Relaxed surfaces of Bi4Ba3Sr9Br12 (C2)

Miller indices refer to the conventional cell with roughly a = 13.1 Å, b = 18.9 Å, c = 11.5 Å, beta = 125.5°. A slab's termination, or an adsorbate's site, needn't be the most stable one. Unless it was free, the lattice is the bulk crystal's, which may come from another functional.

A (021) slab (6 Ba, 8 Bi, 24 Br and 18 Sr atoms), relaxed in r2SCAN with the first 28 atoms held:
56
Lattice="13.0621 0 0 0.1174 13.2648 0 0 0 25.9793" pbc="T T F"
Br 9.844 3.331 11.218
Br 3.183 3.568 11.19
Br 6.668 13.213 11.199
Br 13.042 13.204 11.209
Sr 3.244 6.744 11.309
Bi 6.531 6.716 11.342
Sr 6.535 10.009 11.343
Bi 9.814 9.983 11.343
Sr 9.855 13.259 11.254
Ba 6.531 3.323 11.405
Sr 9.818 6.684 11.37
Br 13.062 6.823 11.447
Br 3.28 9.937 11.447
Sr 13.093 10.017 11.367
Br 6.531 9.947 14.532
Br 9.631 0.001 14.59
Ba 12.945 0.188 14.581
Ba 3.207 3.383 14.599
Bi 3.248 6.759 14.608
Sr 6.527 6.759 14.635
Sr 13.031 6.783 14.643
Br 9.782 6.862 14.561
Sr 9.775 10.079 14.618
Sr 3.287 10.035 14.663
Bi 13.062 10.067 14.65
Br 6.542 3.586 14.806
Br 12.934 3.592 14.8
Br 3.348 13.241 14.828
Bi 9.814 0.063 7.848
Br 0.062 3.113 7.827
Br 3.138 0.312 7.873
Bi 6.455 3.336 7.87
Sr 6.502 0.098 8.047
Ba 6.374 6.681 7.989
Ba 10.025 9.984 7.995
Sr 9.78 3.294 8.079
Sr 3.195 3.366 8.144
Br 6.622 10.127 8.115
Sr 0.004 0.069 8.158
Br 3.119 6.441 8.214
Br 9.77 6.536 8.155
Br 0.216 10.265 8.269
Sr 9.626 0.205 17.697
Br 9.625 10.405 17.7
Br 6.463 6.558 17.762
Sr 3.348 6.67 17.808
Sr 12.979 3.429 17.944
Sr 6.471 3.479 17.871
Br 0.114 6.676 17.874
Br 3.199 10.034 17.89
Sr 3.151 0.184 17.956
Ba 12.881 10.096 18.005
Bi 12.884 0.186 18.098
Br 6.519 0.421 18.109
Br 9.606 3.24 18.113
Bi 3.222 3.432 18.144

A (10-1) slab (6 Ba, 8 Bi, 24 Br and 18 Sr atoms), relaxed in r2SCAN with the first 22 atoms held:
56
Lattice="11.3133 0 0 0 18.8783 0 0 0 29.3111" pbc="T T F"
Sr 1.799 7.096 13.28
Ba 1.702 11.81 13.342
Sr 1.824 16.513 13.296
Bi 7.434 16.554 13.34
Br 7.24 2.348 13.395
Br 7.348 7.075 13.403
Br 7.468 11.936 13.396
Br 11.167 9.234 14.6
Sr 5.601 9.443 14.649
Br 11.171 14.356 14.587
Sr 5.507 0.004 14.662
Sr 5.516 4.746 14.656
Br 11.25 4.917 14.724
Sr 5.592 14.185 14.655
Br 11.254 18.673 14.711
Br 3.64 2.497 15.915
Br 3.868 11.787 15.916
Br 3.76 16.514 15.908
Ba 9.406 2.371 15.969
Bi 3.674 7.115 15.971
Sr 9.284 7.074 16.015
Sr 9.308 16.535 16.031
Br 3.862 12.472 7.789
Br 3.864 16.706 8.06
Sr 8.926 16.609 8.288
Sr 1.96 14.128 9.312
Br 7.502 14.291 9.341
Br 7.246 18.772 9.262
Sr 2.283 18.709 9.418
Bi 11.286 16.782 10.315
Ba 5.445 11.605 10.48
Br 11.113 12.34 10.588
Sr 5.572 16.439 10.723
Bi 3.614 9.406 12.016
Bi 3.679 14.2 11.977
Br 3.72 18.793 11.967
Ba 9.203 0.117 12.069
Sr 9.27 14.194 12.104
Br 3.324 4.588 12.47
Br 7.784 14.027 16.841
Sr 1.837 4.755 17.207
Ba 1.905 9.556 17.242
Bi 7.429 4.761 17.334
Br 7.388 9.354 17.344
Bi 7.494 18.845 17.295
Sr 5.535 7 18.589
Br 11.308 2.901 18.723
Ba 5.663 2.165 18.831
Bi 11.135 7.343 18.996
Sr 8.825 9.27 19.893
Sr 9.148 4.689 19.999
Br 3.606 4.852 19.97
Br 3.862 9.333 20.049
Sr 2.182 7.17 21.023
Br 7.244 7.267 21.252
Br 7.246 3.033 21.522

A (021) slab (6 Ba, 8 Bi, 24 Br and 18 Sr atoms), relaxed in r2SCAN with the first 28 atoms held:
56
Lattice="13.0621 0 0 0.1174 13.2648 0 0 0 26.0704" pbc="T T F"
Br 6.531 9.947 11.242
Br 9.631 0.001 11.301
Ba 12.945 0.188 11.291
Ba 3.207 3.383 11.309
Bi 3.248 6.759 11.318
Sr 6.527 6.759 11.345
Br 9.782 6.862 11.271
Sr 9.775 10.079 11.328
Sr 13.031 6.783 11.353
Sr 3.287 10.035 11.373
Bi 13.062 10.067 11.36
Br 6.542 3.586 11.516
Br 12.934 3.592 11.51
Br 3.348 13.241 11.539
Br 13.082 6.665 14.541
Br 9.714 10.285 14.532
Sr 3.207 6.712 14.596
Br 6.394 6.656 14.551
Br 3.313 10.048 14.56
Sr 3.169 0.136 14.712
Sr 9.658 0.196 14.651
Bi 12.945 0.168 14.684
Bi 3.166 3.435 14.685
Sr 6.445 3.469 14.709
Sr 12.949 3.461 14.685
Ba 13.062 10.04 14.747
Br 6.414 0.275 14.789
Br 9.694 3.389 14.789
Br 6.652 0.002 7.869
Br 9.689 3.166 7.924
Bi 6.549 6.682 7.912
Bi 9.807 10.034 7.894
Br 3.295 3.567 8.034
Br 12.878 13.226 8.018
Sr 3.315 6.668 8.125
Sr 9.772 6.765 8.122
Br 13.074 6.894 8.118
Br 3.259 9.888 8.111
Sr 6.587 9.994 8.085
Sr 13.022 10.123 8.146
Sr 9.696 0.001 8.165
Ba 6.522 3.331 8.184
Br 3.149 6.738 17.694
Ba 6.368 6.92 17.835
Sr 12.89 0.141 17.892
Br 3.12 0.37 17.938
Br 12.958 3.36 17.922
Sr 9.625 3.512 17.934
Sr 3.169 3.611 17.866
Ba 9.761 10.14 17.88
Sr 6.434 0.268 17.955
Br 12.974 10.314 18.033
Bi 9.664 0.216 18.088
Br 9.578 6.792 18.105
Bi 6.392 3.573 18.155
Br 6.571 10.26 18.226

A (20-1) slab (6 Ba, 8 Bi, 24 Br and 18 Sr atoms), relaxed in r2SCAN with the first 28 atoms held:
56
Lattice="13.2653 0 0 -0.1679 13.2642 0 0 0 25.7506" pbc="T T F"
Br 6.665 3.385 11.231
Sr 6.487 6.576 11.222
Br 3.134 6.728 11.167
Sr 13.063 6.692 11.244
Br 6.327 9.75 11.188
Sr 3.121 9.915 11.222
Ba 9.734 9.978 11.244
Bi 13.11 9.969 11.232
Sr 13.263 0.004 11.265
Br 10.087 0.123 11.3
Sr 9.881 3.327 11.265
Br 13.068 3.354 11.32
Bi 9.786 6.602 11.255
Br 3.023 13.131 11.257
Br 3.36 3.111 14.439
Br 12.988 6.718 14.431
Sr 6.533 3.282 14.484
Br 9.721 3.384 14.509
Ba 3.097 6.512 14.478
Bi 6.49 6.575 14.509
Sr 9.783 6.573 14.534
Bi 3.124 9.898 14.509
Sr 13.105 9.906 14.511
Ba 6.51 9.968 14.54
Br -0.12 13.101 14.509
Sr 3.075 13.182 14.507
Br 6.429 0.075 14.587
Br 9.914 9.748 14.579
Bi 0.061 0.012 7.841
Br 6.43 0.238 7.838
Br 3.494 3.044 7.834
Bi 9.855 3.327 7.814
Br 10.042 9.782 7.86
Ba 9.734 13.258 7.913
Ba 0.032 3.363 7.972
Br 12.95 6.788 8.021
Sr -0.01 10.027 8.043
Sr 6.599 3.283 8.141
Br 6.572 6.356 8.122
Sr 9.708 6.561 8.055
Br 3.116 10.195 8.12
Sr 3.316 0.005 8.171
Sr 9.804 3.197 17.594
Br 9.767 6.294 17.629
Br 13.1 10.093 17.613
Sr 12.952 13.162 17.593
Sr 6.636 6.504 17.712
Sr 2.988 9.957 17.714
Sr 6.447 0.035 17.758
Br 9.908 0.141 17.8
Ba 3.136 3.254 17.833
Br 12.92 2.934 17.935
Bi 6.56 3.262 17.937
Br 3.425 6.734 17.877
Br 6.226 9.921 17.87
Bi 2.966 13.189 17.944

A (11-1) slab (6 Ba, 8 Bi, 24 Br and 18 Sr atoms), relaxed in r2SCAN with the first 36 atoms held:
56
Lattice="11.3133 0 0 3.7025 10.8648 0 0 0 34.6689" pbc="T T F"
Br 3.64 6.789 12.521
Ba 9.406 6.707 12.63
Sr 13.062 9.538 12.601
Sr 1.824 1.268 12.654
Bi 7.434 1.326 12.672
Sr 5.507 4.003 12.667
Bi 7.405 9.439 12.658
Br 11.254 3.845 12.813
Br 11.171 0.034 14.844
Br 3.76 2.562 14.922
Sr 9.308 2.642 15.019
Bi 7.405 5.33 15
Ba 5.404 8.07 15.023
Br 11.17 8.206 15.007
Sr 9.294 10.783 14.988
Br 7.405 1.385 17.248
Sr 5.502 3.944 17.303
Sr 9.304 6.661 17.33
Br 7.571 9.324 17.27
Br 11.05 3.986 17.421
Br 3.556 6.455 17.392
Br 3.639 2.766 19.636
Bi 7.376 5.292 19.631
Ba 5.451 8.066 19.633
Sr 9.218 2.583 19.662
Sr 12.986 5.279 19.69
Br 11.108 7.863 19.749
Br 14.645 10.74 19.754
Br 7.342 1.253 21.869
Sr 5.451 4.002 21.949
Ba 1.795 1.17 21.979
Bi 11.108 3.903 22.006
Sr 9.229 6.596 22.002
Bi 3.525 6.654 22.02
Sr 12.912 9.332 22.016
Br 7.345 9.173 22.162
Br 3.75 7.114 7.913
Br 7.448 0.8 8.048
Sr 13.158 9.338 8.261
Ba 9.326 2.616 10.206
Bi 3.769 10.845 10.219
Sr 5.388 8.016 10.338
Br 11.157 8.289 10.304
Sr 5.502 0.145 10.413
Br 7.304 5.402 10.389
Br 3.717 2.654 10.604
Br 11.053 7.896 24.073
Br 7.248 5.314 24.212
Br 3.62 2.739 24.322
Sr 12.835 5.38 24.254
Sr 5.523 8.065 24.348
Bi 14.766 10.593 24.428
Ba 9.233 2.533 24.45
Sr 1.882 1.091 26.308
Br 11.62 3.71 26.594
Br 6.996 9.393 26.685
